Relaxed point defects in ZnIn2P4S12 (P2/c)

Each is one defect in a periodic cell, named by the atoms that it adds and removes. Nearby atoms may have rearranged, and its site needn't be the most stable one. Unless it was free, the lattice is the bulk crystal's, which may come from another functional.

One interstitial P atom (In8P17S48Zn4, charge +1), loosely relaxed in r2SCAN+rVV10:
77
Lattice="-12.0762 0 0.0404 -6.0381 10.4698 0.0202 -2.1038 0 -13.0877" pbc="T T T"
S -10.017 1.443 -11.937
S -7.009 3.566 -11.606
S -13.181 10.457 -11.556
S -4.017 1.721 -11.482
S -7.065 6.968 -11.466
S -13.185 0.107 -11.434
S -10.126 5.563 -11.382
S -13.153 6.928 -11.446
S -16.105 8.628 -11.421
S -10.019 8.786 -11.38
S -16.206 5.229 -11.304
S -12.741 3.466 -11.074
P -15.121 10.409 -11.042
P -3.032 0.078 -10.898
P -6.136 5.237 -10.925
P -12.034 5.413 -10.779
In -9.038 3.333 -10.097
Zn -15.205 7.064 -9.809
In -18.175 8.886 -9.798
In -12.124 8.965 -9.812
Zn -9.059 7.097 -9.733
P -11.431 2.563 -9.635
In -15.421 3.333 -9.544
P -9.132 0.035 -8.802
P -3.126 0.057 -8.67
P -6.207 5.261 -8.709
P -12.263 5.459 -8.562
S -8.117 1.671 -8.277
S -8.216 5.265 -8.298
S -14.288 5.469 -8.242
S -14.196 8.789 -8.244
S -8.174 8.794 -8.154
S -5.047 0.113 -8.136
S -17.316 6.967 -8.133
S -14.197 1.689 -8.002
S -5.374 3.571 -8.037
S -11.217 7.085 -8.029
S -17.04 10.371 -8.044
S -11.673 3.697 -7.739
S -12.096 8.823 -4.955
S -9.127 10.411 -4.955
S -5.985 1.718 -4.902
S -9.073 3.491 -4.858
S -3.029 3.503 -4.876
S -6.111 5.194 -4.869
S -15.056 6.903 -4.913
S -9.02 6.886 -4.946
S -6.076 8.82 -4.932
S -15.186 10.407 -4.934
S -12.025 1.715 -4.846
S -12.147 5.209 -4.828
P -8.094 5.223 -4.362
P -11.049 10.44 -4.397
P -14.136 5.237 -4.333
P -17.097 10.434 -4.338
In -8.055 1.543 -3.275
In -2.024 1.549 -3.276
Zn -5.035 3.467 -3.291
In -11.078 7.134 -3.251
In -5.039 7.122 -3.26
Zn -11.058 3.469 -3.242
P -8.021 5.216 -2.158
P -11.089 10.425 -2.173
P -14.055 5.218 -2.13
P -17.135 10.442 -2.108
S -4.099 1.713 -1.677
S -7.042 3.483 -1.682
S -3.96 5.17 -1.665
S -13.014 10.315 -1.655
S -10.122 1.726 -1.648
S -13.08 3.487 -1.643
S -9.999 5.167 -1.634
S -7.081 6.876 -1.572
S -10.03 8.825 -1.596
S -6.977 10.396 -1.573
S -13.114 6.876 -1.543
S -16.098 8.829 -1.532

One interstitial P atom (In8P17S48Zn4, charge +3), loosely relaxed in r2SCAN+rVV10:
77
Lattice="-12.0762 0 0.0404 -6.0381 10.4698 0.0202 -2.1038 0 -13.0877" pbc="T T T"
S -10.184 8.903 -11.593
S -19.343 10.395 -11.599
S -10.178 1.643 -11.453
S -4.086 1.809 -11.546
S -13.141 3.633 -11.48
S -7.115 3.582 -11.494
S -7.218 0.057 -11.435
S -16.265 5.312 -11.389
S -10.19 5.337 -11.369
S -13.158 7.009 -11.364
S -16.168 8.753 -11.339
S -7.155 6.972 -11.222
P -3.239 0.127 -10.967
P -9.14 0.035 -10.868
P -6.143 5.193 -10.87
P -12.179 5.273 -10.875
In -9.141 3.306 -9.767
Zn -15.169 6.981 -9.793
In -15.135 3.427 -9.726
In -12.265 8.882 -9.701
Zn -9.148 6.784 -9.619
In -18.096 8.803 -9.582
P -3.122 0.04 -8.75
P -12.119 5.249 -8.667
P -6.062 5.183 -8.659
P -9.175 0.031 -8.633
S -8.236 8.735 -8.267
S -5.033 0.102 -8.183
S -14.065 1.606 -8.198
S -11.14 7.001 -8.178
S -11.106 0.104 -8.075
S -8.123 1.633 -8.058
S -5.134 3.51 -8.124
S -11.19 3.597 -8.072
S -8.04 5.183 -8.107
S -14.094 5.311 -8.141
S -17.13 6.89 -8.085
S -14.299 8.732 -8.098
S -3.119 3.635 -4.999
S -9.042 6.867 -4.971
S -12.116 8.842 -4.953
S -5.956 1.748 -4.894
S -6.155 5.11 -4.905
S -12.158 5.238 -4.892
S -15.026 7.003 -4.87
S -9.138 10.384 -4.937
S -12.021 1.706 -4.804
S -9.132 3.467 -4.828
S -6.14 8.836 -4.801
S -15.187 10.331 -4.808
P -8.133 5.207 -4.374
P -14.13 5.289 -4.368
P -11.07 10.447 -4.376
P -17.108 10.426 -4.286
In -2.192 1.774 -3.522
In -5.052 6.976 -3.378
In -8.021 1.603 -3.28
Zn -11.087 3.586 -3.26
In -11.09 7.155 -3.269
Zn -5.105 3.466 -3.207
P -14.065 5.231 -2.159
P -8.055 5.202 -2.167
P -10.998 0.113 -2.093
P -11.096 10.451 -2.143
S -4.038 1.719 -1.683
S -13.107 3.452 -1.743
S -3.973 5.192 -1.67
S -7.097 6.909 -1.695
S -10.081 1.813 -1.56
S -7.064 3.507 -1.618
S -10.016 5.22 -1.617
S -10.087 8.827 -1.562
S -13.109 6.853 -1.524
S -13.011 10.466 -1.547
S -6.871 10.366 -1.38
S -16.119 8.884 -1.335
P -5.94 8.87 0.011

One interstitial P atom (In8P17S48Zn4, charge +5), loosely relaxed in r2SCAN+rVV10:
77
Lattice="-12.0762 0 0.0404 -6.0381 10.4698 0.0202 -2.1038 0 -13.0877" pbc="T T T"
P -8.601 5.242 -12.74
S -7.126 6.774 -11.928
S -7.275 3.655 -11.812
S -3.988 1.586 -11.568
S -13.023 3.578 -11.592
S -16.17 5.189 -11.637
S -7.118 0.12 -11.49
S -13.098 7.035 -11.507
S -19.191 10.422 -11.466
S -10.063 1.713 -11.37
S -16.079 8.801 -11.343
P -6.013 5.207 -11.167
S -9.959 8.657 -11.212
S -10.062 5.375 -11.075
P -12.249 5.286 -11.007
P -9.017 0.063 -10.856
P -9.018 10.467 -10.861
In -15.115 3.313 -9.85
Zn -15.067 7.114 -9.835
In -12.097 9.02 -9.751
In -18.073 9.185 -9.607
In -9.274 3.216 -9.434
Zn -9.197 7.267 -9.282
P -6.07 5.262 -8.943
P -12.134 5.298 -8.74
P -9.024 0.056 -8.612
P -3.029 0.112 -8.646
S -17.173 6.996 -8.413
S -5.195 3.596 -8.329
S -14.142 5.335 -8.348
S -8.03 5.33 -8.34
S -4.946 0.117 -8.086
S -7.911 1.64 -8.053
S -14.048 1.739 -8.121
S -11.245 7.029 -8.086
S -14.153 8.76 -8.134
S -10.926 0.23 -7.999
S -11.342 3.607 -8.031
S -8.031 8.887 -8.024
S -14.915 6.806 -5.166
S -2.929 3.404 -5.044
S -12.201 8.831 -4.959
S -15.269 10.193 -4.965
S -12.068 1.63 -4.9
S -6.054 1.702 -4.915
S -6.167 8.72 -4.893
S -9.197 10.357 -4.948
S -12.06 5.123 -4.847
S -8.974 6.882 -4.712
S -9.069 3.467 -4.609
S -6.146 5.15 -4.623
P -14.061 5.14 -4.452
P -17.181 10.355 -4.359
P -11.116 10.421 -4.391
P -8.109 5.207 -4.106
Zn -4.823 3.347 -3.56
In -16.754 7.186 -3.478
In -8.138 1.285 -3.401
In -2.054 1.467 -3.295
Zn -11.215 3.368 -3.255
In -11.232 7.17 -3.267
P -14.092 5.188 -2.232
P -11.159 10.468 -2.152
P -17.195 10.392 -2.122
S -4.039 5.133 -1.916
P -8.352 5.253 -1.892
S -10.152 1.68 -1.691
S -4.159 1.774 -1.741
S -13.16 3.458 -1.671
S -13.281 6.902 -1.627
S -7.028 10.349 -1.555
S -7.031 0.039 -1.532
S -10.289 5.272 -1.497
S -16.178 8.755 -1.531
S -10.178 8.833 -1.547
S -7.166 6.781 -1.061
S -7.358 3.683 -0.948

One interstitial P atom (In8P17S48Zn4, charge -1), loosely relaxed in r2SCAN+rVV10:
77
Lattice="-12.0762 0 0.0404 -6.0381 10.4698 0.0202 -2.1038 0 -13.0877" pbc="T T T"
S -7.217 0.118 -11.623
S -13.127 3.647 -11.551
S -13.148 0.116 -11.543
S -10.154 1.707 -11.52
S -4.056 1.675 -11.52
S -7.04 3.606 -11.508
S -10.178 5.316 -11.472
S -13.092 7.045 -11.453
S -16.137 8.804 -11.493
S -9.993 8.783 -11.48
S -16.218 5.311 -11.408
S -7.102 7 -11.449
P -9.112 0.075 -11.008
P -2.98 0.06 -10.996
P -12.16 5.287 -10.966
P -6.124 5.283 -10.934
Zn -9.142 7.019 -9.853
Zn -15.13 7.062 -9.937
In -12.094 9.044 -9.877
In -15.121 3.395 -9.783
In -9.1 3.381 -9.84
In -18.167 8.938 -9.821
P -9.143 0.035 -8.777
P -3.004 0.1 -8.777
P -12.084 5.281 -8.766
P -6.056 5.312 -8.731
P -5.107 0.439 -8.361
S -11.105 7.004 -8.277
S -14.257 8.731 -8.314
S -11.049 0.106 -8.18
S -8.089 1.645 -8.18
S -13.981 1.704 -8.198
S -11.158 3.625 -8.159
S -14.062 5.339 -8.242
S -8.045 5.321 -8.237
S -17.148 7.04 -8.225
S -8.182 8.789 -8.22
S -5.138 3.645 -8.143
S -11.542 9.677 -6.718
S -6.061 8.815 -4.966
S -15.203 10.452 -4.975
S -12.068 1.709 -4.87
S -3.021 3.498 -4.873
S -6.142 5.195 -4.864
S -15.076 6.86 -4.915
S -9.05 6.909 -4.893
S -9.13 10.365 -4.884
S -6.008 1.793 -4.842
S -9.095 3.509 -4.82
S -12.137 5.218 -4.803
P -11.158 10.362 -4.624
P -17.111 10.448 -4.372
P -14.119 5.216 -4.31
P -8.115 5.243 -4.333
S -12.405 8.71 -4.339
In -8.054 1.535 -3.259
In -2.057 1.515 -3.262
Zn -11.119 3.494 -3.283
In -5.039 7.112 -3.275
Zn -5.013 3.421 -3.229
In -10.976 7.139 -3.034
P -5.056 0.03 -2.278
P -14.061 5.21 -2.099
P -8.001 5.237 -2.13
P -17.123 10.441 -2.141
S -10.142 1.74 -1.677
S -4.059 1.763 -1.674
S -3.977 5.173 -1.658
S -13.079 3.473 -1.645
S -7.062 3.511 -1.633
S -9.979 5.173 -1.588
S -7.08 6.922 -1.579
S -16.044 8.841 -1.608
S -6.953 10.357 -1.587
S -6.941 0.082 -1.519
S -10.042 8.94 -1.492
S -13.14 6.833 -1.427

One interstitial P atom (In8P17S48Zn4, charge -3), loosely relaxed in r2SCAN+rVV10:
77
Lattice="-12.0762 0 0.0404 -6.0381 10.4698 0.0202 -2.1038 0 -13.0877" pbc="T T T"
P -7.63 4.556 -12.326
S -13.43 3.691 -11.564
S -7.273 0.05 -11.479
S -4.255 1.637 -11.506
S -9.479 5.145 -11.477
S -16.388 5.399 -11.455
S -10.173 1.728 -11.388
S -10.139 8.795 -11.422
S -13.305 0.284 -11.323
S -13.495 7.117 -11.332
S -16.263 8.894 -11.259
P -12.35 5.368 -11.187
S -7.029 7.451 -11.211
P -6.267 5.5 -10.971
P -3.155 0.091 -10.9
S -6.881 3.129 -10.91
P -9.164 0.101 -10.836
Zn -9.06 7.049 -9.962
In -15.283 3.426 -9.843
Zn -15.318 7.032 -9.767
In -12.242 8.879 -9.818
In -9.155 3.38 -9.604
In -18.259 9.168 -9.542
P -12.253 5.287 -8.975
P -3.248 0.092 -8.674
P -6.142 5.364 -8.724
P -9.148 0.103 -8.595
S -11.152 6.945 -8.415
S -11.366 3.617 -8.297
S -5.178 0.098 -8.158
S -14.156 5.318 -8.234
S -14.313 1.722 -8.066
S -5.169 3.722 -8.131
S -8.074 5.423 -8.105
S -17.193 7.058 -8.14
S -14.279 8.816 -8.084
S -8.329 8.837 -8.113
S -11.061 0.249 -7.985
S -8.133 1.699 -7.938
S -14.828 6.748 -5.208
S -6.231 9.017 -5.206
S -12.09 8.75 -4.953
S -5.98 1.648 -4.887
S -9.062 3.435 -4.872
S -2.974 3.396 -4.946
S -12.008 5.043 -4.902
S -6.108 5.052 -4.92
S -8.947 6.824 -4.9
S -9.139 10.322 -4.944
S -11.955 1.735 -4.813
S -15.198 10.252 -4.846
P -14.02 5.137 -4.496
P -11.056 10.374 -4.377
P -8.035 5.127 -4.338
P -17.156 10.371 -4.336
In -8.085 1.465 -3.286
In -1.986 1.499 -3.317
Zn -5.007 3.514 -3.335
In -11.043 7.018 -3.298
In -4.894 7.255 -3.296
Zn -11.047 3.416 -3.248
P -14.01 5.113 -2.278
P -11.087 10.374 -2.154
P -8.017 5.146 -2.117
P -17.099 10.413 -2.032
S -4.089 1.664 -1.703
S -10.133 1.766 -1.692
S -13.038 3.414 -1.71
S -7.065 3.36 -1.727
S -3.849 5 -1.73
S -10.022 5.095 -1.668
S -13.119 6.806 -1.68
S -10.044 8.759 -1.598
S -13.005 10.304 -1.579
S -6.981 10.362 -1.585
S -7.104 6.718 -1.41
S -16.016 9.072 -1.12

One interstitial P atom (In8P17S48Zn4, charge +2, atomic moments summing to 0.5 μB), loosely relaxed in r2SCAN+rVV10:
77
Lattice="-12.0762 0 0.0404 -6.0381 10.4698 0.0202 -2.1038 0 -13.0877" pbc="T T T"
P -7.755 8.765 -13.056
S -4.08 1.623 -11.523
S -13.112 3.524 -11.459
S -19.291 10.31 -11.548
S -10.165 1.553 -11.43
S -7.067 3.445 -11.439
S -10.182 5.242 -11.351
S -10.145 8.687 -11.422
S -13.24 10.445 -11.414
S -16.228 5.179 -11.342
S -13.158 6.905 -11.336
S -16.139 8.655 -11.326
S -7.101 6.816 -11.227
P -12.171 5.174 -10.852
P -9.237 10.428 -10.907
P -6.106 5.064 -10.808
P -15.158 10.413 -10.84
In -9.116 3.241 -9.756
In -15.137 3.302 -9.725
Zn -9.174 6.813 -9.656
Zn -15.127 6.883 -9.739
In -12.204 8.822 -9.703
In -18.084 8.69 -9.59
P -9.113 10.414 -8.688
P -6.035 5.079 -8.61
P -12.101 5.161 -8.646
P -15.184 10.413 -8.607
S -14.023 1.524 -8.19
S -8.188 8.642 -8.205
S -4.985 0.015 -8.136
S -8.102 1.552 -8.057
S -11.164 3.51 -8.06
S -8.021 5.129 -8.106
S -14.077 5.202 -8.122
S -17.103 6.804 -8.068
S -11.135 6.91 -8.144
S -14.247 8.655 -8.096
S -17.114 10.462 -8.056
S -5.099 3.418 -8.049
S -3.139 0.014 -4.971
S -9.071 6.96 -4.996
S -12.035 1.814 -4.934
S -6.004 1.829 -4.901
S -9.158 3.562 -4.867
S -3.105 3.646 -4.922
S -6.18 5.202 -4.942
S -12.191 5.321 -4.886
S -15.071 7.041 -4.914
S -12.148 8.927 -4.939
S -6.144 8.933 -4.876
S -15.194 10.408 -4.819
P -11.093 0.079 -4.384
P -5.06 0.072 -4.4
P -14.165 5.348 -4.354
P -8.161 5.293 -4.413
In -2.094 1.734 -3.405
In -5.101 7.069 -3.426
In -8.067 1.698 -3.289
Zn -5.08 3.54 -3.254
Zn -11.137 3.674 -3.29
In -11.106 7.255 -3.26
P -5.097 0.094 -2.168
P -11.173 0.285 -2.182
P -8.071 5.311 -2.209
P -14.097 5.354 -2.149
S -4.106 1.839 -1.691
S -10.16 1.953 -1.65
S -13.138 3.606 -1.696
S -7.08 3.621 -1.655
S -4.011 5.323 -1.676
S -7.142 7.034 -1.744
S -7.016 0.093 -1.578
S -0.993 0.143 -1.626
S -10.032 5.328 -1.645
S -13.157 7.003 -1.551
S -10.115 8.945 -1.561
S -16.174 9.073 -1.388

One interstitial P atom (In8P17S48Zn4, charge +4, atomic moments summing to 0.7 μB), loosely relaxed in r2SCAN+rVV10:
77
Lattice="-12.0762 0 0.0404 -6.0381 10.4698 0.0202 -2.1038 0 -13.0877" pbc="T T T"
P -8.53 5.262 -12.842
S -7.041 6.861 -11.788
S -7.185 3.599 -11.666
S -13.026 3.58 -11.579
S -13.172 0.004 -11.476
S -7.14 0.092 -11.496
S -4.028 1.599 -11.546
S -16.158 5.198 -11.533
S -13.098 7.025 -11.485
S -10.091 1.677 -11.408
S -16.089 8.77 -11.356
S -9.975 8.673 -11.239
P -6.033 5.224 -11.082
S -10.055 5.375 -11.138
P -12.225 5.278 -10.994
P -9.043 0.042 -10.874
P -3.003 0.011 -10.888
In -15.135 3.323 -9.831
Zn -15.096 7.07 -9.82
In -12.112 8.993 -9.76
In -18.097 9.115 -9.66
In -9.18 3.246 -9.565
Zn -9.187 7.226 -9.347
P -6.066 5.27 -8.865
P -3.047 0.102 -8.655
P -12.108 5.274 -8.739
P -9.058 0.044 -8.635
S -5.185 3.606 -8.25
S -14.11 5.312 -8.312
S -8.037 5.325 -8.294
S -17.171 7.006 -8.338
S -4.964 0.103 -8.094
S -7.952 1.631 -8.072
S -14.071 1.727 -8.113
S -11.265 3.593 -8.083
S -11.224 7.018 -8.105
S -14.169 8.752 -8.148
S -8.052 8.867 -8.056
S -10.963 0.182 -8.033
S -14.943 6.821 -5.12
S -2.944 3.417 -5.022
S -12.184 8.825 -4.958
S -15.268 10.222 -4.968
S -9.191 10.375 -4.953
S -12.061 1.653 -4.885
S -6.055 1.701 -4.916
S -6.169 8.74 -4.894
S -12.085 5.133 -4.843
S -8.993 6.871 -4.769
S -6.143 5.159 -4.651
S -9.066 3.462 -4.647
P -14.08 5.153 -4.424
P -17.177 10.371 -4.358
P -11.109 10.421 -4.393
P -8.116 5.209 -4.145
Zn -4.847 3.354 -3.551
In -4.739 7.181 -3.477
In -8.137 1.312 -3.387
In -2.048 1.483 -3.29
In -11.216 7.162 -3.258
Zn -11.179 3.407 -3.225
P -14.1 5.191 -2.203
P -11.152 10.468 -2.157
P -17.191 10.404 -2.122
S -4.057 5.131 -1.88
P -8.31 5.255 -1.935
S -10.142 1.684 -1.683
S -4.159 1.774 -1.736
S -13.167 3.463 -1.649
S -13.28 6.9 -1.604
S -10.161 8.839 -1.555
S -7.023 10.37 -1.557
S -7.025 0.016 -1.546
S -10.27 5.259 -1.548
S -16.167 8.772 -1.534
S -7.224 6.845 -1.167
S -7.353 3.651 -1.061

One interstitial P atom (In8P17S48Zn4, charge -2, atomic moments summing to 0.6 μB), loosely relaxed in r2SCAN+rVV10:
77
Lattice="-12.0762 0 0.0404 -6.0381 10.4698 0.0202 -2.1038 0 -13.0877" pbc="T T T"
S -7.218 0.126 -11.615
S -13.096 3.654 -11.562
S -13.157 0.117 -11.534
S -4.08 1.637 -11.544
S -10.173 1.675 -11.539
S -7.022 3.622 -11.521
S -10.175 5.348 -11.472
S -13.094 7.049 -11.454
S -7.103 7.009 -11.458
S -16.132 8.789 -11.484
S -9.996 8.765 -11.476
S -16.225 5.341 -11.418
P -9.118 0.069 -11.007
P -2.994 0.051 -10.995
P -12.152 5.296 -10.968
P -6.119 5.298 -10.937
Zn -15.14 7.042 -9.931
Zn -9.136 7.011 -9.857
In -12.095 9.039 -9.875
In -15.126 3.386 -9.776
In -9.105 3.382 -9.842
In -18.17 8.934 -9.816
P -9.133 0.03 -8.779
P -2.994 0.094 -8.773
P -12.098 5.295 -8.761
P -6.076 5.331 -8.726
P -5.099 0.445 -8.365
S -11.102 7.01 -8.277
S -14.26 8.722 -8.318
S -11.042 0.11 -8.181
S -8.073 1.624 -8.172
S -13.951 1.666 -8.177
S -11.193 3.633 -8.157
S -14.06 5.384 -8.224
S -8.053 5.385 -8.225
S -17.146 7.049 -8.221
S -8.19 8.775 -8.22
S -5.182 3.665 -8.123
S -11.532 9.684 -6.719
S -6.061 8.828 -4.982
S -15.201 10.454 -4.973
S -12.064 1.716 -4.87
S -3.017 3.492 -4.877
S -6.145 5.178 -4.877
S -15.062 6.85 -4.93
S -9.042 6.903 -4.886
S -9.127 10.361 -4.883
S -6.005 1.792 -4.844
S -9.095 3.504 -4.821
S -12.131 5.203 -4.802
P -11.157 10.36 -4.627
P -17.111 10.45 -4.374
P -14.113 5.212 -4.318
P -8.108 5.234 -4.332
S -12.403 8.705 -4.337
In -8.051 1.537 -3.258
In -2.056 1.515 -3.262
Zn -11.118 3.487 -3.287
In -5.04 7.115 -3.273
Zn -5.014 3.43 -3.236
In -10.972 7.136 -3.031
P -5.054 0.031 -2.284
P -14.064 5.199 -2.103
P -8.006 5.236 -2.124
P -17.116 10.446 -2.142
S -10.139 1.746 -1.675
S -4.063 1.766 -1.675
S -3.972 5.159 -1.652
S -13.072 3.468 -1.648
S -7.063 3.51 -1.631
S -9.986 5.16 -1.595
S -7.1 6.918 -1.561
S -16.031 8.86 -1.6
S -6.947 10.356 -1.592
S -6.936 0.081 -1.519
S -10.038 8.947 -1.488
S -13.142 6.824 -1.433

One interstitial S atom (In8P16S49Zn4, charge +2), loosely relaxed in r2SCAN+rVV10:
77
Lattice="-12.0762 0 0.0404 -6.0381 10.4698 0.0202 -2.1038 0 -13.0877" pbc="T T T"
S -7.67 0.202 -11.55
S -4.318 1.633 -11.517
S -13.366 3.673 -11.486
S -7.331 3.595 -11.4
S -16.466 5.29 -11.359
S -7.316 6.996 -11.371
S -19.512 10.45 -11.403
S -10.42 5.296 -11.329
S -10.391 8.747 -11.349
S -16.428 8.75 -11.287
S -13.369 7.049 -11.21
S -10.71 1.653 -11.096
P -3.319 0.009 -10.912
P -6.364 5.263 -10.862
P -12.397 5.271 -10.803
P -9.609 0.052 -10.716
Zn -9.27 6.967 -9.858
In -15.391 3.329 -9.776
In -9.346 3.383 -9.651
Zn -15.414 6.925 -9.691
In -18.455 8.902 -9.622
In -12.185 8.661 -9.465
P -3.332 0.034 -8.686
P -6.273 5.232 -8.66
P -12.343 5.174 -8.592
P -9.355 0.01 -8.532
S -2.256 1.634 -8.155
S -5.266 0.124 -8.131
S -8.269 1.622 -8.057
S -5.359 3.556 -8.108
S -14.325 5.225 -8.109
S -8.251 5.314 -8.141
S -17.37 6.962 -8.112
S -14.406 8.717 -8.128
S -8.478 8.719 -8.144
S -11.45 3.487 -8.046
S -11.269 6.824 -7.995
S -17.286 10.439 -7.876
S -8.953 10.382 -5.105
S -8.944 3.596 -4.969
S -5.935 5.271 -4.95
S -8.841 6.969 -4.957
S -11.733 1.727 -4.91
S -5.769 1.725 -4.905
S -2.829 3.501 -4.935
S -11.961 5.177 -4.869
S -14.872 6.9 -4.911
S -17.949 8.814 -4.87
S -11.998 8.839 -4.862
S -14.946 10.333 -4.891
P -10.841 10.426 -4.46
P -13.938 5.236 -4.355
P -7.91 5.293 -4.429
P -16.879 10.42 -4.344
In -1.748 1.529 -3.454
In -7.955 1.716 -3.48
Zn -4.791 3.57 -3.429
In -10.897 7.062 -3.285
Zn -10.904 3.489 -3.217
In -4.83 7.129 -3.235
P -10.63 10.405 -2.272
P -13.855 5.198 -2.15
P -7.831 5.248 -2.225
P -16.905 10.446 -2.118
S -6.807 3.496 -1.874
S -3.736 1.686 -1.78
S -9.846 1.715 -1.672
S -12.892 3.455 -1.693
S -3.767 5.138 -1.689
S -9.788 5.158 -1.655
S -6.873 6.853 -1.554
S -9.74 8.76 -1.641
S -12.664 10.401 -1.552
S -6.757 10.456 -1.629
S -12.902 6.848 -1.54
S -15.89 8.83 -1.514
S -6.236 1.275 -0.066

One interstitial S atom (In8P16S49Zn4, charge +4), loosely relaxed in r2SCAN+rVV10:
77
Lattice="-12.0762 0 0.0404 -6.0381 10.4698 0.0202 -2.1038 0 -13.0877" pbc="T T T"
S -11.133 6.9 -13.047
S -10.436 5.364 -11.737
S -4.192 1.613 -11.551
S -13.284 3.482 -11.561
S -13.218 6.937 -11.616
S -7.214 0.022 -11.48
S -13.245 0.108 -11.508
S -7.162 3.637 -11.441
S -10.128 1.661 -11.329
S -16.318 5.358 -11.274
S -16.149 8.726 -11.323
S -10.054 8.679 -11.275
S -7.257 6.985 -11.206
P -3.077 0.065 -10.972
P -12.417 5.15 -11.006
P -6.219 5.274 -10.775
P -15.158 10.466 -10.825
In -15.316 3.316 -9.772
In -18.215 9.013 -9.759
In -12.18 8.962 -9.746
In -8.883 3.147 -9.567
Zn -15.46 7.002 -9.533
Zn -8.955 7.039 -9.391
P -12.137 5.212 -8.823
P -3.127 0.064 -8.71
P -6.115 5.218 -8.564
P -15.176 10.405 -8.583
S -11.21 3.536 -8.3
S -11.152 6.942 -8.326
S -14.143 1.68 -8.16
S -14.095 5.253 -8.238
S -14.226 8.625 -8.164
S -5.039 0.113 -8.144
S -8.13 8.855 -8.082
S -11.045 0.009 -8.021
S -5.174 3.553 -8.028
S -8.106 5.177 -8.036
S -17.315 6.989 -7.998
S -8.023 1.475 -7.932
S -14.85 6.887 -5.125
S -12.179 8.953 -5.075
S -12.063 1.65 -4.955
S -2.985 3.485 -4.954
S -9.177 10.466 -5.019
S -6.018 1.812 -4.874
S -12.048 5.125 -4.905
S -6.076 8.773 -4.867
S -15.187 10.342 -4.89
S -8.944 6.964 -4.794
S -9.072 3.557 -4.716
S -6.086 5.245 -4.718
P -5.046 0.048 -4.453
P -14.049 5.182 -4.443
P -17.107 10.42 -4.341
P -8.069 5.281 -4.227
In -11.237 7.225 -3.494
Zn -11.227 3.292 -3.4
In -16.671 7.264 -3.421
In -8.054 1.498 -3.262
In -2.045 1.526 -3.313
Zn -4.973 3.475 -3.312
P -5.076 0.018 -2.206
P -14.011 5.243 -2.227
P -11.122 0.004 -2.127
P -7.95 5.111 -2.033
S -3.937 5.255 -1.78
S -9.983 8.844 -1.837
S -4.086 1.749 -1.681
S -10.129 1.781 -1.694
S -13.069 3.514 -1.69
S -13.081 6.922 -1.659
S -6.995 10.44 -1.567
S -7.028 3.426 -1.527
S -16.125 8.86 -1.485
S -12.998 10.363 -1.547
S -9.951 5.345 -1.421
S -7.117 6.809 -1.217

One interstitial S atom (In8P16S49Zn4, charge -2), loosely relaxed in r2SCAN+rVV10:
77
Lattice="-12.0762 0 0.0404 -6.0381 10.4698 0.0202 -2.1038 0 -13.0877" pbc="T T T"
S -10.892 4.225 -12.984
S -7.024 0.033 -11.51
S -9.948 1.612 -11.549
S -12.917 6.893 -11.501
S -13.084 0.075 -11.399
S -3.95 1.66 -11.411
S -6.885 3.515 -11.426
S -6.903 6.91 -11.435
S -15.94 8.694 -11.447
S -9.903 8.767 -11.443
S -16.074 5.2 -11.343
S -12.995 3.437 -11.214
P -11.846 5.155 -11.104
P -2.944 0.006 -10.911
P -5.982 5.208 -10.87
P -14.984 10.452 -10.934
S -9.722 5.648 -10.828
Zn -14.953 6.908 -9.903
In -11.969 8.807 -9.89
In -9.005 3.342 -9.815
In -18.052 8.781 -9.848
In -14.995 3.307 -9.641
Zn -9.151 6.83 -8.914
P -12.026 5.214 -8.782
P -15.079 10.441 -8.717
P -9.045 10.441 -8.657
P -5.907 5.204 -8.648
S -10.972 0.003 -8.212
S -14.011 5.284 -8.215
S -17.028 6.946 -8.161
S -14.111 8.705 -8.245
S -8.032 1.597 -8.137
S -4.987 3.532 -8.069
S -11.049 3.615 -8.063
S -8.01 8.715 -8.131
S -10.971 10.426 -8.129
S -14.041 1.541 -7.97
S -11.292 7.003 -7.998
S -7.827 5.07 -7.947
S -6.168 1.735 -4.994
S -12.391 5.211 -4.972
S -12.285 8.891 -5.035
S -9.298 10.444 -4.962
S -3.214 3.511 -4.901
S -15.305 6.917 -4.926
S -9.101 6.928 -4.948
S -6.245 8.881 -4.902
S -15.351 10.457 -4.907
S -12.175 1.777 -4.827
S -9.232 3.568 -4.797
S -6.299 5.306 -4.811
P -5.192 0.03 -4.454
P -14.332 5.272 -4.384
P -11.224 0.02 -4.337
P -8.26 5.286 -4.144
In -11.24 7.203 -3.455
Zn -5.191 3.573 -3.449
In -8.222 1.624 -3.269
In -2.198 1.59 -3.275
Zn -11.236 3.562 -3.25
In -5.299 7.137 -3.174
P -14.247 5.277 -2.182
P -11.264 10.466 -2.203
P -11.255 0.035 -2.111
S -7.008 3.427 -1.879
S -10.444 5.405 -1.894
P -8.301 5.162 -1.794
S -4.271 1.742 -1.711
S -13.291 3.531 -1.68
S -4.129 5.186 -1.677
S -13.344 6.962 -1.658
S -10.212 8.864 -1.681
S -13.186 10.348 -1.662
S -10.276 1.772 -1.598
S -7.14 10.445 -1.572
S -16.278 8.87 -1.527
S -7.272 6.875 -1.43
